Relaxed structures: R-3c Cr2O3(0001) on R-3m SnSb2Te4(0001)

3 cells of Cr2O3(0001) on 4 of SnSb2Te4(0001), with [01-10] along [1-210]; the film is strained by +1.2% and +1.2% in the plane and −0.8% along its normal. The learned potential PET-MAD placed the film on the substrate, for up to three pairs of terminations. DFT then relaxed up to 6 Å on each side of the interface, with the rest of the substrate held and the rest of the film rigid, and the same atoms of each slab alone.

The interface (48 Cr, 72 O, 16 Sb, 8 Sn and 32 Te atoms), relaxed in r2SCAN+rVV10:
176
Lattice="8.6659 0 0 -4.3329 7.5049 0 0 0 57.6" pbc="T T F"
Te 2.168 1.255 6.794
Te 6.501 1.255 6.794
Te 0.002 5.007 6.794
Te 4.335 5.007 6.794
Sb 0.004 0.007 8.46
Sb 4.337 0.007 8.46
Sb -2.162 3.759 8.46
Sb 2.171 3.759 8.46
Te -0.002 2.504 10.443
Te 4.331 2.504 10.443
Te -2.168 6.256 10.443
Te 2.165 6.256 10.443
Sn 2.167 1.251 12.316
Sn 6.499 1.251 12.316
Sn 0 5.003 12.316
Sn 4.333 5.003 12.316
Te 0 0 14.197
Te 4.333 0 14.197
Te -2.167 3.752 14.197
Te 2.166 3.752 14.197
Sb 0 2.502 16.172
Sb 4.333 2.502 16.172
Sb -2.167 6.254 16.172
Sb 2.167 6.254 16.172
Te 2.167 1.251 17.829
Te 6.499 1.251 17.829
Te 0 5.003 17.829
Te 4.333 5.003 17.829
Te 0 0 20.906
Te 4.333 0 20.906
Te -2.167 3.752 20.906
Te 2.166 3.752 20.906
Sb 0 2.502 22.564
Sb 4.333 2.502 22.564
Sb -2.167 6.254 22.564
Sb 2.167 6.254 22.564
Te 2.167 1.251 24.539
Te 6.499 1.251 24.539
Te 0 5.003 24.539
Te 4.333 5.003 24.539
Sn 0 0 26.419
Sn 4.333 0 26.419
Sn -2.167 3.752 26.419
Sn 2.166 3.752 26.419
Te 0.018 2.47 28.307
Te 4.34 2.485 28.294
Te 2.161 6.227 28.294
Te -2.159 6.254 28.296
Sb 2.072 1.253 30.232
Sb 0.045 5.051 30.245
Sb 6.402 1.255 30.284
Sb 4.282 4.93 30.254
Te 6.44 3.689 31.943
Te 4.336 7.487 31.899
Te 2.161 3.767 31.955
Te 0.056 7.425 31.978
Cr 0.852 5.605 34.445
Cr 0.844 0.569 34.515
Cr 5.209 3.098 34.498
O -0.664 1.418 35.004
O 5.235 1.369 34.987
O 2.311 1.496 34.989
O 0.9 3.887 35.013
O 3.674 3.892 34.989
O -3.412 6.351 35.008
O -0.669 6.39 35.017
O 2.328 6.496 34.974
O -2.013 4 35.055
Cr 3.739 0.586 35.962
Cr -0.581 3.091 35.983
Cr 3.74 5.585 35.96
Cr 6.629 0.584 36.18
Cr 2.298 3.09 36.186
Cr -2.032 5.59 36.217
O 3.725 2.137 37.216
O 0.77 2.326 37.225
O 6.741 2.287 37.224
O -0.609 4.638 37.24
O 2.407 4.798 37.216
O 5.088 4.828 37.227
O 3.723 7.139 37.211
O -1.925 7.306 37.224
O 0.762 7.33 37.214
Cr 0.852 0.585 38.146
Cr 5.187 3.084 38.145
Cr 0.854 5.59 38.145
Cr 3.744 0.587 38.529
Cr -0.591 3.084 38.535
Cr 3.74 5.587 38.529
O -0.479 1.352 39.453
O 2.185 1.354 39.454
O 5.187 1.549 39.453
O -2.148 3.855 39.454
O 3.854 3.854 39.453
O 0.854 4.051 39.453
O -0.479 6.355 39.453
O 2.185 6.357 39.454
O -3.479 6.552 39.453
Cr 6.631 0.585 40.389
Cr 2.298 3.086 40.389
Cr -2.035 5.588 40.389
Cr 0.854 0.585 40.772
Cr 5.187 3.087 40.772
Cr 0.854 5.588 40.772
O 6.63 2.122 41.708
O 0.967 2.317 41.708
O 3.63 2.318 41.708
O 2.297 4.624 41.708
O -0.702 4.82 41.708
O 5.3 4.819 41.708
O -2.036 7.125 41.708
O 0.967 7.32 41.708
O 3.63 7.322 41.708
Cr 3.742 0.585 42.641
Cr -0.591 3.086 42.641
Cr 3.742 5.588 42.641
Cr 6.631 0.584 43.027
Cr 2.298 3.086 43.027
Cr -2.035 5.587 43.027
O 2.409 1.352 43.96
O 5.073 1.354 43.96
O -0.59 1.549 43.96
O -1.924 3.854 43.96
O 0.741 3.855 43.96
O 3.743 4.051 43.96
O -3.593 6.357 43.96
O 2.409 6.355 43.96
O -0.59 6.552 43.96
Cr 0.854 0.585 44.895
Cr 5.187 3.086 44.895
Cr 0.854 5.588 44.895
Cr 3.743 0.585 45.279
Cr -0.59 3.087 45.279
Cr 3.743 5.588 45.279
O 0.852 2.122 46.214
O 3.856 2.317 46.214
O 6.519 2.318 46.214
O 5.185 4.624 46.214
O -0.477 4.819 46.214
O 2.186 4.82 46.214
O 0.852 7.125 46.214
O -2.147 7.322 46.214
O 3.856 7.32 46.214
Cr 6.63 0.584 47.036
Cr 2.297 3.086 47.036
Cr -2.036 5.587 47.036
Cr 0.853 0.584 47.63
Cr 5.186 3.085 47.63
Cr 0.853 5.587 47.63
O -0.698 1.36 48.467
O 5.291 1.353 48.466
O 2.302 1.541 48.466
O 0.958 3.855 48.466
O 3.635 3.862 48.467
O -2.031 4.042 48.466
O -3.375 6.356 48.466
O -0.698 6.364 48.467
O 2.302 6.544 48.466
Cr 3.743 0.584 49.458
Cr -0.59 3.086 49.458
Cr 3.743 5.587 49.458
Cr 6.633 0.584 49.815
Cr 2.3 3.086 49.815
Cr -2.033 5.587 49.815
O 3.687 2.146 50.696
O 6.751 2.255 50.696
O 0.793 2.355 50.697
O -0.646 4.648 50.696
O 2.418 4.757 50.696
O 5.125 4.857 50.697
O 3.687 7.149 50.696
O -1.914 7.259 50.696
O 0.793 7.359 50.697
Cr 0.854 0.586 50.828
Cr 5.187 3.088 50.828
Cr 0.854 5.589 50.828

The strained slab of R-3c Cr2O3(0001) alone (48 Cr and 72 O atoms), relaxed in r2SCAN+rVV10:
120
Lattice="8.6659 0 0 -4.3329 7.5049 0 0 0 30.24" pbc="T T F"
Cr 0.847 0.574 6.874
Cr 5.18 3.076 6.874
Cr 0.847 5.577 6.874
O 5.238 1.331 7.275
O -0.694 1.397 7.275
O 2.329 1.498 7.274
O 0.905 3.832 7.275
O 3.639 3.898 7.275
O -2.004 3.999 7.274
O -3.428 6.334 7.275
O -0.694 6.4 7.275
O 2.329 6.501 7.274
Cr 3.735 0.575 8.249
Cr -0.598 3.076 8.249
Cr 3.735 5.578 8.249
Cr 6.624 0.575 8.481
Cr 2.291 3.076 8.481
Cr -2.042 5.578 8.481
O 3.724 2.129 9.504
O 0.754 2.31 9.505
O 6.729 2.289 9.505
O -0.609 4.63 9.504
O 2.396 4.79 9.505
O 5.087 4.812 9.505
O 3.724 7.132 9.504
O -1.937 7.292 9.505
O 0.754 7.313 9.505
Cr 0.847 0.575 10.436
Cr 5.18 3.077 10.436
Cr 0.847 5.579 10.436
Cr 3.736 0.575 10.815
Cr -0.597 3.077 10.815
Cr 3.736 5.579 10.815
O -0.486 1.343 11.74
O 2.179 1.345 11.741
O 5.181 1.54 11.74
O -2.154 3.847 11.741
O 3.847 3.845 11.74
O 0.848 4.042 11.74
O -0.486 6.346 11.74
O 2.179 6.348 11.741
O -3.485 6.543 11.74
Cr 6.625 0.576 12.676
Cr 2.292 3.077 12.676
Cr -2.041 5.579 12.676
Cr 0.848 0.576 13.059
Cr 5.181 3.078 13.059
Cr 0.848 5.58 13.059
O 6.623 2.113 13.995
O 0.961 2.308 13.995
O 3.624 2.31 13.994
O 2.29 4.615 13.995
O -0.709 4.811 13.994
O 5.294 4.81 13.995
O -2.042 7.116 13.995
O 0.961 7.312 13.995
O 3.624 7.313 13.994
Cr 3.736 0.576 14.928
Cr -0.597 3.077 14.928
Cr 3.736 5.579 14.928
Cr 6.625 0.575 15.314
Cr 2.292 3.077 15.314
Cr -2.041 5.579 15.314
O 2.403 1.343 16.247
O 5.067 1.345 16.247
O -0.596 1.54 16.247
O -1.93 3.845 16.247
O 0.734 3.847 16.247
O 3.737 4.042 16.247
O -3.599 6.348 16.247
O 2.403 6.346 16.247
O -0.596 6.543 16.247
Cr 0.848 0.576 17.182
Cr 5.181 3.077 17.182
Cr 0.848 5.579 17.182
Cr 3.737 0.576 17.565
Cr -0.596 3.078 17.565
Cr 3.737 5.58 17.565
O 0.846 2.113 18.501
O 3.849 2.308 18.501
O 6.513 2.31 18.501
O 5.179 4.615 18.501
O -0.484 4.81 18.501
O 2.18 4.811 18.501
O 0.846 7.116 18.501
O -2.153 7.313 18.501
O 3.849 7.312 18.501
Cr 6.623 0.575 19.323
Cr 2.291 3.077 19.323
Cr -2.042 5.579 19.323
Cr 0.847 0.575 19.916
Cr 5.18 3.077 19.916
Cr 0.847 5.578 19.916
O 5.285 1.345 20.752
O -0.704 1.352 20.754
O 2.296 1.532 20.753
O 0.952 3.846 20.752
O 3.629 3.853 20.754
O -2.037 4.034 20.753
O -3.381 6.348 20.752
O -0.704 6.355 20.754
O 2.296 6.535 20.753
Cr 3.737 0.575 21.745
Cr -0.596 3.077 21.745
Cr 3.737 5.579 21.745
Cr 6.627 0.575 22.102
Cr 2.294 3.077 22.102
Cr -2.039 5.579 22.102
O 3.681 2.137 22.983
O 6.745 2.247 22.983
O 0.786 2.347 22.983
O -0.652 4.639 22.983
O 2.412 4.748 22.983
O 5.119 4.848 22.983
O 3.681 7.141 22.983
O -1.921 7.25 22.983
O 0.786 7.35 22.983
Cr 0.848 0.577 23.114
Cr 5.181 3.079 23.114
Cr 0.847 5.581 23.114
